Relaxed point defects in Sc3Y4S8 (C2/m)

Each is one defect in a periodic cell, named by the atoms that it adds and removes. Nearby atoms may have rearranged, and its site needn't be the most stable one. Unless it was free, the lattice is the bulk crystal's, which may come from another functional.

One interstitial He atom (HeS32Sc12Y16), relaxed in r2SCAN with the lattice free:
61
Lattice="4.446 7.6407 -6.2053 -4.4123 0 -12.3859 8.8246 15.2814 24.7718" pbc="T T T"
Y 1.139 9.546 -15.45
Y 2.24 7.642 -12.355
S -2.15 3.819 -10.862
S 1.05 5.787 -10.788
Y 0.016 3.819 -9.25
Sc 0.017 7.64 -9.252
Y 3.341 9.547 -9.26
S -1.025 5.769 -7.702
S 2.146 7.64 -7.672
Sc 1.119 5.736 -6.156
Sc 1.124 9.542 -6.154
Y 4.446 11.46 -6.162
S 0.055 7.64 -4.667
S 0.092 3.819 -4.642
S 3.263 5.688 -4.611
S 3.269 9.591 -4.607
Sc 2.211 3.819 -3.068
Y 2.223 7.639 -3.06
Sc 2.235 11.46 -3.051
Y 5.551 13.373 -3.064
Y 5.547 17.185 -3.069
S 1.178 5.688 -1.512
S 4.392 7.639 -1.452
S 1.184 9.591 -1.508
S 4.355 11.46 -1.477
Sc 3.323 5.737 0.035
Sc 3.328 9.543 0.037
Y 6.652 15.278 0.031
He 6.653 19.101 0.031
S 2.261 11.46 1.525
S 2.301 7.639 1.554
S 5.471 9.51 1.583
S 5.471 13.41 1.583
Y 4.43 11.46 3.131
Y 7.754 13.373 3.126
Sc 4.43 15.28 3.134
Y 7.758 17.185 3.13
S 3.397 9.493 4.67
S 6.597 11.46 4.743
S 3.397 13.427 4.67
S 6.559 15.28 4.714
Sc 5.536 13.377 6.232
Sc 5.531 17.184 6.23
Y 8.858 19.101 6.224
S 4.467 15.28 7.719
S 4.537 11.46 7.769
S 7.681 13.329 7.779
S 7.675 17.232 7.775
Y 6.636 15.28 9.326
Y 9.96 21.016 9.317
S 5.596 13.329 10.878
S 8.804 15.281 10.934
S 5.59 17.231 10.874
S 8.735 19.101 10.885
Sc 7.74 13.377 12.423
Sc 7.735 17.183 12.421
S 6.713 15.28 13.94
S 9.875 17.133 13.983
Y 12.17 21.016 15.516
S 7.8 17.15 17.07
S 11.01 19.101 17.128
